Relaxed structures: P42/mnm SnO2(100) on I4/mmm Ca4Bi2O(001)

3 cells of SnO2(100) on 2 of Ca4Bi2O(001), with [010] along [010]; the film is strained by −0.6% and −1.8% in the plane and +1.5% along its normal. The learned potential PET-MAD placed the film on the substrate, for up to three pairs of terminations. DFT then relaxed up to 6 Å on each side of the interface, with the rest of the substrate held and the rest of the film rigid, and the same atoms of each slab alone.

The interface (12 Bi, 24 Ca, 54 O and 24 Sn atoms), relaxed in r2SCAN+rVV10:
114
Lattice="4.7218 0 0 0 9.4436 0 0 0 56" pbc="T T F"
Ca 4.719 0 6.731
Ca 4.719 4.722 6.731
Bi 2.355 2.361 6.875
Bi 2.355 7.083 6.875
O 4.721 4.72 9.192
O 4.721 9.442 9.192
Ca 2.358 -0.001 9.256
Ca 0 2.36 9.258
Ca 2.358 4.721 9.256
Ca 0 7.082 9.258
Bi 2.361 2.361 11.575
Bi 2.361 7.083 11.575
Ca 0 0 11.947
Ca 0 4.722 11.947
Ca 2.361 2.361 14.805
Ca 2.361 7.083 14.805
Bi 0 0 15.176
Bi 0 4.722 15.176
Ca 2.361 0 17.492
Ca 0 2.361 17.492
O 2.361 2.361 17.492
Ca 2.361 4.722 17.492
Ca 0 7.083 17.492
O 2.361 7.083 17.492
Bi 0 0 19.809
Bi 0 4.722 19.809
Ca 2.361 2.361 20.18
Ca 2.361 7.083 20.18
Ca 0 0 23.038
Ca 0 4.722 23.038
Bi 2.361 2.361 23.409
Bi 2.361 7.083 23.409
O 4.702 0.001 25.541
Ca 2.352 4.722 25.63
O 4.716 4.723 25.587
Ca 2.341 0.001 25.748
Ca 4.719 2.338 25.683
Ca 4.719 7.106 25.684
Bi 2.363 2.424 28.036
Bi 2.363 7.022 28.037
Ca 4.663 4.723 28.185
Ca 4.64 0.003 28.671
O 0.337 4.725 30.317
O 0.406 1.397 30.405
O 0.406 8.054 30.405
Sn 1.332 3.114 31.08
Sn 1.333 6.337 31.079
Sn 1.323 0.004 31.518
O 2.393 4.726 31.955
O 2.438 1.593 32.077
O 2.438 7.858 32.077
O 0.024 3.125 32.717
O 0.024 6.327 32.717
O 4.709 0.004 32.956
Sn 3.757 4.726 33.537
Sn 3.717 1.617 33.685
Sn 3.717 7.835 33.685
O 2.718 0.004 34.53
O 2.767 3.191 34.53
O 2.767 6.261 34.53
O 0.408 4.726 35.111
O 0.398 1.589 35.166
O 0.398 7.862 35.165
Sn 1.351 0.003 36.047
Sn 1.351 3.151 36.047
Sn 1.351 6.299 36.047
O 2.255 1.581 37.002
O 2.255 4.729 37.002
O 2.255 7.877 37.002
O 4.616 0.008 37.502
O 4.616 3.156 37.502
O 4.616 6.304 37.502
Sn 3.712 1.578 38.458
Sn 3.712 4.726 38.458
Sn 3.712 7.874 38.458
O 2.806 0 39.412
O 2.806 3.148 39.412
O 2.806 6.296 39.412
O 0.446 1.573 39.914
O 0.446 4.721 39.914
O 0.446 7.869 39.914
Sn 1.351 0.003 40.869
Sn 1.351 3.151 40.869
Sn 1.351 6.299 40.869
O 2.255 1.581 41.825
O 2.255 4.729 41.825
O 2.255 7.877 41.825
O 4.616 0.008 42.324
O 4.616 3.156 42.324
O 4.616 6.304 42.324
Sn 3.712 1.578 43.279
Sn 3.712 4.726 43.279
Sn 3.712 7.874 43.279
O 2.78 0.004 44.2
O 2.78 3.152 44.2
O 2.78 6.3 44.2
O 0.417 1.576 44.769
O 0.417 4.724 44.769
O 0.417 7.872 44.769
Sn 1.361 0.002 45.687
Sn 1.361 3.15 45.687
Sn 1.361 6.298 45.687
O 2.344 1.577 46.571
O 2.344 4.724 46.571
O 2.344 7.872 46.571
O 0.053 0.003 47.259
O 0.053 3.151 47.259
O 0.053 6.299 47.259
Sn 3.664 1.577 48.115
Sn 3.664 4.725 48.115
Sn 3.664 7.873 48.115
O 3.048 0.003 49.158
O 3.048 3.151 49.158
O 3.048 6.298 49.158

The strained slab of P42/mnm SnO2(100) alone (48 O and 24 Sn atoms), relaxed in r2SCAN+rVV10:
72
Lattice="4.7218 0 0 0 9.4436 0 0 0 32" pbc="T T F"
O 0.625 1.581 6.513
O 0.624 4.729 6.512
O 0.625 7.876 6.513
Sn 1.245 0.007 7.554
Sn 1.245 3.155 7.553
Sn 1.245 6.303 7.554
O 2.363 1.581 8.407
O 2.363 4.729 8.408
O 2.364 7.877 8.407
O 4.651 0.007 9.095
O 4.652 3.155 9.095
O 4.652 6.302 9.095
Sn 3.666 1.581 9.98
Sn 3.666 4.729 9.98
Sn 3.666 7.877 9.98
O 2.723 0.007 10.898
O 2.722 3.155 10.898
O 2.722 6.303 10.898
O 0.367 1.581 11.461
O 0.367 4.729 11.461
O 0.367 7.877 11.461
Sn 1.297 0.007 12.384
Sn 1.297 3.155 12.384
Sn 1.297 6.302 12.384
O 2.2 1.585 13.34
O 2.2 4.732 13.34
O 2.2 7.88 13.34
O 4.562 0.011 13.84
O 4.562 3.159 13.84
O 4.562 6.307 13.84
Sn 3.658 1.581 14.795
Sn 3.658 4.729 14.795
Sn 3.658 7.877 14.795
O 2.752 0.003 15.749
O 2.752 3.151 15.749
O 2.752 6.299 15.749
O 0.392 1.577 16.252
O 0.392 4.724 16.252
O 0.392 7.872 16.252
Sn 1.297 0.007 17.206
Sn 1.297 3.155 17.206
Sn 1.297 6.302 17.206
O 2.2 1.585 18.162
O 2.2 4.732 18.162
O 2.2 7.88 18.162
O 4.562 0.011 18.662
O 4.562 3.159 18.662
O 4.562 6.307 18.662
Sn 3.658 1.581 19.617
Sn 3.658 4.729 19.617
Sn 3.658 7.877 19.617
O 2.726 0.008 20.537
O 2.726 3.155 20.537
O 2.726 6.303 20.537
O 0.363 1.58 21.107
O 0.363 4.727 21.107
O 0.363 7.875 21.107
Sn 1.307 0.005 22.024
Sn 1.307 3.153 22.024
Sn 1.307 6.301 22.024
O 2.29 1.58 22.908
O 2.29 4.728 22.908
O 2.29 7.876 22.908
O 4.721 0.006 23.596
O 4.721 3.154 23.596
O 4.721 6.302 23.596
Sn 3.61 1.58 24.452
Sn 3.61 4.728 24.452
Sn 3.61 7.876 24.452
O 2.994 0.006 25.495
O 2.994 3.154 25.495
O 2.994 6.302 25.495
